Relaxed structures: amorphous La75Mg25 oxynitride with 13% N

A learned potential made each cell by melting and quenching, and DFT then relaxed it at 0 K.

A cell of the glass, with its volume free (La33Mg11N7O50), relaxed in r2SCAN+rVV10:
101
Lattice="11.8173 0 0 0 11.8173 0 0 0 11.8173" pbc="T T T"
O 7.16 4.715 0.013
Mg 3.412 6.418 0.11
O 4.689 1.902 0.322
N 1.906 7.797 0.474
O 5.139 7.24 0.59
La 0.042 9.402 0.641
La 6.517 9.576 0.586
La 6.874 2.533 0.705
O 1.744 1.991 1.123
Mg 9.299 7.524 1.19
La 9.755 0.382 1.432
O 2.681 5.134 1.383
O 4.268 9.898 1.361
O 7.599 11.449 1.555
La 3.511 0.255 1.76
La 0.367 6.007 1.822
N 0.2 11.336 2.002
O 9.299 5.741 2.17
La 6.799 6.032 2.187
O 11.014 8.116 2.435
La 3.667 7.993 2.605
O 8.005 8.351 2.556
N 6.867 3.421 2.899
La 0.75 1.987 3.2
Mg 3.11 4.884 3.236
O 11.615 4.223 3.279
O 5.082 0.063 3.448
O 10.216 1.611 3.535
O 4.785 5.871 3.525
Mg 6.134 1.658 3.794
La 9.215 3.886 3.76
O 1.872 6.299 3.826
La 7.164 10.357 3.79
O 5.287 8.864 3.999
O 2.369 9.341 4.084
La 0.29 10.316 4.193
O 2.501 3.369 4.292
La 9.58 7.575 4.307
O 1.964 0.38 4.567
O 7.6 0.683 4.564
O 7.542 6.215 4.735
O 9.557 10.246 4.789
Mg 9.439 0.47 4.914
La 5.727 4.399 5.124
Mg 1.952 7.741 5.105
La 4.027 10.704 5.197
O 5.153 2.137 5.522
La 0.756 4.784 5.463
O 0.077 7.909 5.469
O 10.232 4.927 5.811
La 5.804 7.765 6.032
O 7.951 3.49 6.106
O 6.277 10.246 6.106
La 2.884 1.925 6.207
O 3.403 7.965 6.414
O 0.167 2.537 6.475
O 9.53 1.152 6.742
La 7.046 1.419 6.752
Mg 9.936 3.096 6.805
O 9.34 7.775 6.768
Mg 9.836 9.829 6.79
O 11.734 10.691 6.762
Mg 11.418 0.744 7.126
O 2.52 3.989 7.161
La 8.215 5.621 7.168
N 5.657 5.658 7.152
Mg 11.236 7.259 7.154
N 3.529 11.48 7.603
La 1.923 9.717 7.819
O 0.604 5.84 7.886
La 3.451 5.942 8.012
La 6.618 10.317 8.422
O 6.819 8.003 8.627
N 9.014 10.456 8.618
O 11.332 8.465 8.712
O 9.973 3.389 8.815
La 0.608 3.467 8.755
O 11.521 0.791 9.05
N 6.75 1.013 9.068
O 2.716 7.921 9.209
Mg 11.084 10.507 9.282
O 8.533 5.861 9.479
La 9.117 0.991 9.559
La 9.094 8.212 9.596
La 4.428 0.749 9.713
O 2.3 2.2 9.822
La 0.714 6.953 10.103
O 1.094 10.164 10.114
O 3.89 5.39 10.34
La 6.28 6.315 10.315
O 5.453 10.302 10.477
O 0.306 4.636 10.874
La 9.63 4.538 10.965
La 3.301 9.381 10.984
La 0.876 0.606 11.083
O 10.412 11.054 11.233
O 2.976 11.627 11.379
O 10.632 7.236 11.536
La 2.983 3.461 11.641
O 7.833 7.835 11.605
O 9.217 2.235 11.78

A cell of the glass, with its volume free (La34Mg11N8O50), relaxed in r2SCAN+rVV10:
103
Lattice="11.9823 0 0 0 11.9823 0 0 0 11.9823" pbc="T T T"
O 5.61 0.018 0.086
O 1.335 6.744 0.111
La 9.405 6.838 0.383
O 11.231 4.965 0.633
La 3.785 2.436 0.67
N 8.062 2.986 0.672
Mg 4.069 10.979 0.714
O 8.802 11.874 0.912
O 11.592 1.88 0.998
O 7.866 8.861 1.011
O 1.978 3.735 1.105
La 0.638 8.778 1.372
O 2.908 0.3 1.782
Mg 0.932 5.36 1.779
O 4.297 9.382 1.829
La 7.084 1.187 1.867
O 10.541 8.18 2.017
La 10.019 3.551 2.247
O 8.818 5.647 2.166
O 5.637 6.657 2.278
N 0.087 10.852 2.439
La 6.79 4.663 2.547
La 9.677 10.435 2.51
O 5.236 2.787 2.74
La 6.466 9.164 2.913
La 0.766 1.065 3.024
O 2.154 5.6 3.376
La 3.692 7.243 3.411
O 7.152 11.271 3.409
O 11.529 5.497 3.533
O 8.329 2.165 3.573
O 1.728 8.524 3.561
La 3.095 10.593 3.738
O 11.231 2.525 3.989
La 9.63 6.729 4.145
La 3.609 3.794 4.155
Mg 0.728 7.009 4.357
O 7.635 5.298 4.633
O 7.946 8.37 4.564
Mg 11.944 10.067 4.598
O 10.133 11.077 4.698
O 2.002 2.318 4.769
O 4.786 8.86 4.808
La 6.391 1.128 5.065
O 11.257 8.251 5.154
O 1.48 11.125 5.32
O 4.329 11.688 5.279
La 0.257 4.124 5.413
O 4.329 5.703 5.398
La 9.899 1.387 5.598
O 4.629 2.487 5.832
La 6.322 6.902 5.802
Mg 3.116 1.123 5.945
O 1.109 6.248 6.117
La 8.578 9.986 6.236
Mg 8.252 4.427 6.284
O 10.14 5.37 6.422
Mg 5.165 10.162 6.424
N 7.894 2.39 6.58
O 6.748 11.439 6.722
O 11.434 2.752 7.116
Mg 2.118 10.693 7.177
La 2.967 6.351 7.439
O 6.406 8.599 7.371
O 9.663 11.808 7.387
La 11.451 7.431 7.454
La 5.334 3.679 7.67
N 7.071 5.488 7.693
O 2.651 0.559 7.76
O 9.553 8.797 8.004
O 3.819 9.9 7.988
O 0.755 9.535 8.056
N 3.088 4.283 8.29
La 7.762 0.927 8.395
La 10.286 4.157 8.69
La 1.29 2.279 8.78
Mg 5.072 8.653 8.859
La 7.932 7.241 8.998
O 1.05 6.73 9.103
La 10.846 10.677 9.077
O 5.804 2.051 9.327
La 4.138 0.234 9.595
O 8.825 2.7 9.725
N 3.952 7.137 9.806
O 10.128 6.4 9.913
O 11.747 0.643 10.049
N 0.236 3.975 10.043
La 2.021 8.715 9.96
O 8.881 11.548 10.119
O 6.401 8.765 10.282
La 2.807 5.09 10.533
Mg 11.925 5.929 10.71
N 2.68 1.561 10.758
La 6.987 3.822 10.797
O 3.047 10.591 11.088
O 7.398 6.147 11.199
O 0.179 9.786 11.159
La 9.812 1.398 11.383
La 7.36 10.504 11.446
O 4.871 4.552 11.774
La 5.423 7.146 11.783
La 1.147 11.922 11.777
Mg 0.384 3.384 11.964

A cell of the glass, with its volume free (La33Mg11N7O50), relaxed in r2SCAN+rVV10:
101
Lattice="11.8177 0 0 0 11.8177 0 0 0 11.8177" pbc="T T T"
O 0.462 10.875 0.025
O 10.762 3.292 0.142
O 3.237 8.737 0.329
La 8.208 11.384 0.338
O 9.237 9.144 0.393
O 8.658 5.566 0.537
Mg 11.175 9.239 0.451
O 2.168 6.059 0.863
N 6.051 7.632 0.865
La 11.512 1.366 1.203
O 4.877 4.648 1.265
La 5.686 2.326 1.367
O 3.35 0.355 1.523
La 1.969 10.151 1.646
O 1.659 3.121 1.735
La 8.132 7.579 1.862
La 4.111 7.062 2.039
O 9.615 0.002 2.133
O 6.464 0.102 2.151
O 11.343 5.653 2.169
Mg 1.354 4.953 2.262
La 9.466 4.241 2.417
O 11.688 8.986 2.352
O 7.397 3.121 2.742
Mg 4.7 11.307 2.687
O 3.855 9.583 3.142
O 10.515 2.361 3.223
La 2.696 1.978 3.443
O 0.859 11.719 3.493
O 8.205 9.078 3.604
La 8.21 1.128 3.756
O 8.38 5.906 3.756
La 10.199 10.264 3.773
La 0.095 7.145 3.914
O 1.975 5.591 4.027
O 5.138 6.933 4.175
La 6.316 4.765 4.343
O 4.112 0.192 4.444
O 4.544 3.11 4.39
Mg 11.585 1.304 4.52
La 6.133 9.281 4.757
La 2.452 10.514 5.065
O 1.564 8.44 5.209
N 1.304 2.334 5.312
Mg 1.037 4.371 5.347
O 10.6 8.584 5.337
O 7.168 11.408 5.309
O 9.979 0.573 5.404
O 7.314 2.824 5.605
O 11.268 5.534 5.683
La 5.572 1.249 5.95
La 3.236 6.859 5.852
La 9.023 6.899 5.926
Mg 3.865 3.819 6.072
O 4.213 9.064 6.311
O 7.34 8.535 6.629
La 9.487 2.633 6.812
N 5.162 5.327 6.769
O 8.368 4.935 7.049
N 2.178 4.588 7.073
La 0.002 9.026 7.273
O 1.588 11.127 7.435
La 1.827 2.118 7.538
Mg 6.647 3.956 7.48
La 8.037 11.072 7.602
N 4.399 2.553 7.719
O 5.639 11.514 7.788
La 5.857 7.341 7.999
O 10.244 7.332 7.993
La 0.143 5.611 8.069
N 8.135 1.533 8.233
O 1.562 7.565 8.16
La 3.714 10.381 8.282
Mg 3.894 4.61 8.389
O 10.259 10.319 8.54
O 11.415 2.226 8.567
Mg 8.532 5.484 8.903
La 5.691 1.428 9.502
O 7.071 4.067 9.478
O 4.312 8.479 9.454
O 10.172 4.666 9.565
N 7.41 7.033 9.623
La 11.655 11.813 9.695
La 9.125 8.56 9.853
O 4.075 5.552 10.09
O 7.426 10.326 10.074
O 1.058 4.899 10.237
La 8.9 2.686 10.322
Mg 0.086 3.176 10.253
O 4.106 11.402 10.33
La 2.335 7.316 10.473
O 1.383 1.729 10.772
O 11.635 7.898 10.903
O 10.014 0.684 11.117
La 5.403 9.393 11.218
O 4.355 2.283 11.263
La 6.356 5.564 11.264
Mg 3.05 0.816 11.416
O 7.181 1.695 11.555
La 2.895 4.04 11.611
La 11.006 5.777 11.615

A cell of the glass, with its volume free (La34Mg11N8O50), relaxed in r2SCAN+rVV10:
103
Lattice="12.0161 0 0 0 12.0161 0 0 0 12.0161" pbc="T T T"
La 6.469 5.595 0.033
O 11.344 4.171 0.106
O 7.494 11.931 0.357
O 9.608 9.467 0.538
O 8.504 4.602 0.633
O 2.156 7.026 0.733
O 5.041 1.416 1.085
La 7.361 2.35 1.194
O 1.152 0.731 1.317
La 11.252 2.071 1.297
La 11.819 10.503 1.313
Mg 10.173 4.978 1.448
O 2.853 3.267 1.691
O 10.857 6.746 1.815
Mg 0.686 7.295 1.946
O 10.321 0.071 2.116
N 5.788 4.246 2.12
Mg 9.569 8.164 2.093
La 3.58 9.162 2.11
La 8.216 10.919 2.248
La 3.303 5.515 2.271
O 5.808 10.316 2.29
O 1.191 9.109 2.494
Mg 4.578 2.653 2.62
Mg 2.085 1.759 2.694
O 10.442 3.824 3.109
N 4.678 7.451 3.198
N 8.052 7.484 3.244
Mg 6.37 8.653 3.327
N 7.564 0.87 3.419
O 10.372 9.451 3.531
O 1.032 6.435 3.662
O 0.501 1.516 3.925
La 6.324 5.641 3.859
N 3.743 1.46 4.084
La 10.669 5.949 4.246
La 5.53 11.794 4.243
O 3.708 4.732 4.531
O 3.287 10.264 4.513
La 10.45 11.881 4.508
Mg 11.353 2.861 4.734
La 0.796 8.852 4.756
La 7.932 2.356 5.2
N 6.673 9.654 5.225
La 2.132 0.215 5.263
La 8.82 8.499 5.327
O 6.506 4.153 5.652
O 11.807 4.481 5.674
La 1.904 5.581 5.741
O 0.185 10.905 5.716
N 10.12 1.706 5.927
La 4.563 8.602 5.975
La 4.421 3.006 6.09
O 11.48 7.416 6.11
O 8.903 6.171 6.199
O 2.34 7.859 6.268
O 9.347 10.569 6.409
O 6.365 1.069 6.467
O 2.843 1.128 7.258
O 2.743 4.044 7.288
La 7.206 10.999 7.488
La 10.751 5.385 7.645
O 5.245 6.957 7.572
La 7.069 5.514 7.714
Mg 9.753 2.234 7.84
O 4.971 10.06 7.806
La 11.002 11.329 7.775
La 1.076 8.17 8.243
O 8.44 3.624 8.292
O 5.336 3.858 8.342
O 0.944 5.876 8.404
La 1.419 2.708 8.649
O 1.169 10.593 8.637
O 8.9 0.643 8.707
O 11.163 3.177 8.807
La 3.369 11.546 8.813
La 3.671 5.534 9.033
La 6.614 2.131 9.067
O 10.526 9.779 9.327
O 3.087 7.807 9.487
La 5.571 8.456 9.638
O 7.556 9.861 9.65
O 5.36 0.32 9.852
O 10.392 6.045 9.89
N 7.238 6.759 10.016
O 2.516 1.242 10.301
O 2.146 4.077 10.267
La 9.227 8.107 10.41
Mg 0.262 10.072 10.352
La 9.417 3.9 10.595
O 0.498 8.126 10.606
La 9.225 11.677 10.833
La 0.594 5.779 10.934
O 6.598 3.208 11.094
O 11.556 11.755 11.173
O 4.36 5.219 11.329
Mg 2.507 8.47 11.278
Mg 1.465 0.215 11.518
La 3.877 2.943 11.564
O 4.456 9.165 11.748
O 1.819 10.323 11.698
O 9.437 1.893 11.814
La 5.331 11.404 12.01

A cell of the glass, with its volume free (La31Mg11N7O47), relaxed in r2SCAN+rVV10:
96
Lattice="11.5433 0 0 0 11.5433 0 0 0 11.5433" pbc="T T T"
Mg 10.946 4.022 0.135
O 11.272 10.506 0.288
N 6.115 10.923 0.529
O 5.413 2.848 0.566
O 2.666 9.413 0.671
La 9.19 0.254 0.889
O 3.593 6.121 1.002
O 8.1 6.405 1.04
O 8.456 2.809 1.166
O 2.205 0.648 1.339
Mg 3.896 1.707 1.41
Mg 4.479 4.406 1.396
O 2.788 3.441 1.524
O 8.703 9.361 1.628
O 5.847 8.026 1.838
O 11.271 3.903 2.066
La 1.404 5.416 2.307
O 0.825 7.785 2.287
Mg 6.724 6.407 2.448
La 9.688 7.381 2.364
La 3.667 8.124 2.405
La 0.793 10.319 2.434
O 10.724 1.024 2.574
Mg 9.744 2.947 2.636
O 7.96 0.503 2.859
La 6.714 2.494 2.859
O 5.689 4.807 2.863
La 6.694 10.131 2.905
La 1.315 1.995 3.079
O 4.408 1.845 3.319
O 7.865 7.09 3.903
O 4.634 9.611 3.999
O 1.833 4.05 4.191
O 1.948 11.409 4.164
O 10.653 6.182 4.285
N 8.656 3.087 4.412
O 3.376 6.782 4.392
O 11.222 9.491 4.464
La 9.323 0.793 4.732
La 4.073 4.506 4.769
La 4.152 0.247 5.011
La 0.959 7.397 5.119
O 7.271 9.55 5.229
O 11.519 1.615 5.255
La 8.557 5.281 5.334
O 6.614 0.779 5.358
La 5.667 7.829 5.519
La 9.339 8.734 5.71
La 0.186 3.832 5.875
O 6.142 4.906 5.933
La 0.694 11.117 6.23
O 4.168 2.735 6.296
La 6.488 2.678 6.714
O 1.628 5.66 6.72
O 2.029 8.698 6.763
N 9.601 10.882 6.839
O 2.839 0.19 7.007
O 7.555 7.033 7.059
O 10.808 7.674 7.101
O 9.994 4.75 7.244
O 5.312 9.371 7.224
La 7.065 10.882 7.239
Mg 2.892 6.96 7.409
O 4.773 6.717 7.755
O 0.984 2.954 7.866
Mg 6.368 5.495 7.92
O 5.629 0.981 8.227
La 3.198 2.183 8.267
Mg 0.62 8.422 8.28
La 3.378 9.937 8.465
Mg 6.184 8.092 8.561
La 9.526 2.847 8.832
N 7.249 3.666 8.763
La 9.23 6.639 8.763
O 0.803 10.387 8.807
La 0.849 5.075 8.975
O 7.846 9.135 9.077
La 9.879 10.371 9.201
N 2.12 7.341 9.314
O 3.026 4.271 9.688
O 6.682 6.511 9.822
O 10.721 8.083 9.835
O 3.483 0.2 10.133
N 8.731 0.775 10.058
O 4.916 8.824 10.126
N 9.743 4.671 10.213
La 4.106 6.468 10.239
La 6.348 1.201 10.453
La 1.215 0.438 10.8
O 0.575 2.667 10.804
La 7.598 4.539 11.145
Mg 2.094 3.782 11.318
La 0.935 8.018 11.288
La 7.081 8.665 11.395
Mg 4.258 10.326 11.412
O 0.885 5.438 11.515

A cell of the glass, with its volume free (La33Mg11N7O50), relaxed in r2SCAN+rVV10:
101
Lattice="11.9088 0 0 0 11.9088 0 0 0 11.9088" pbc="T T T"
La 5.468 5.654 0.081
La 3.828 9.157 0.101
Mg 0.523 2.565 0.604
La 0.176 8.684 0.595
Mg 8.45 4.098 0.671
Mg 11.077 5.725 0.668
O 6.486 3.665 0.929
O 2.34 1.98 1.144
O 2.24 7.722 1.15
La 6.771 1.416 1.26
O 8.465 11.726 1.294
O 0.177 4.266 1.421
O 11.334 1.183 1.569
N 6.861 7.544 1.664
La 1.936 11.728 1.891
La 2.191 5.559 1.989
O 4.273 10.418 2.003
La 6.806 9.895 2.102
O 11.271 7.063 2.209
O 4.549 5.354 2.298
O 0.07 10.205 2.536
O 8.876 4.202 2.606
La 8.769 6.68 2.924
La 10.17 11.564 2.926
Mg 5.518 6.912 3.035
O 5.593 1.691 3.257
La 10.995 3.283 3.318
O 9.068 9.402 3.317
La 6.415 3.949 3.479
O 1.32 4.099 4.042
N 2.593 0.257 4.117
La 3.134 2.571 4.141
O 4.176 7.695 4.181
La 11.733 8.384 4.195
N 6.877 6.03 4.399
La 3.936 9.98 4.375
O 6.427 10.489 4.425
O 10.925 1.058 4.731
O 1.606 9.591 5.122
O 7.841 2.662 5.226
O 9.565 7.166 5.2
La 6.372 0.924 5.404
O 10.491 4.075 5.388
N 4.599 3.88 5.499
La 8.271 9.34 5.518
La 1.002 11.884 5.698
La 4.864 6.248 5.85
O 0.602 6.923 6.048
La 8.446 5.106 6.121
O 10.754 9.435 6.269
La 0.69 4.525 6.359
O 2.038 2.148 6.459
O 8.238 11.744 6.497
La 9.675 1.907 6.628
Mg 10.748 7.39 6.761
O 4.119 9.682 6.763
La 2.029 8.543 7.149
O 6.73 6.492 7.366
O 5.524 1.375 7.577
La 3.92 3.256 7.678
O 11.212 3.247 7.84
O 3.545 6.843 7.88
O 8.286 9.214 7.976
O 1.451 11.211 8.087
Mg 7.561 11.013 8.17
La 3.942 11.553 8.241
N 8.172 3.808 8.339
N 10.043 6.499 8.387
Mg 8.226 7.337 8.4
La 10.531 10.179 8.462
O 1.93 4.269 8.56
O 10.707 0.497 8.665
La 0.827 1.828 8.823
Mg 6.691 5.182 8.885
La 5.227 8.297 8.854
O 5.877 10.591 8.928
O 0.545 8.667 9.035
La 6.979 2.155 9.442
O 3.123 1.6 9.482
La 10.045 4.416 9.634
O 3.407 9.639 9.641
O 5.336 4.008 9.741
O 8.14 0.005 9.821
Mg 11.111 7.458 9.813
Mg 1.581 10.166 9.798
O 6.991 6.847 9.938
La 2.323 6.042 9.992
O 4.277 7.19 10.75
Mg 6.504 11.165 10.659
O 11.627 2.407 10.77
O 10.285 9.036 10.802
O 0.264 6.504 11.122
La 9.972 0.752 11.209
O 5.628 0.923 11.288
O 8.571 2.481 11.405
La 3.825 2.557 11.377
La 8.243 7.889 11.513
O 6.286 9.623 11.705
O 1.59 10.417 11.733
O 3.131 4.77 11.795
N 9.22 5.778 11.806
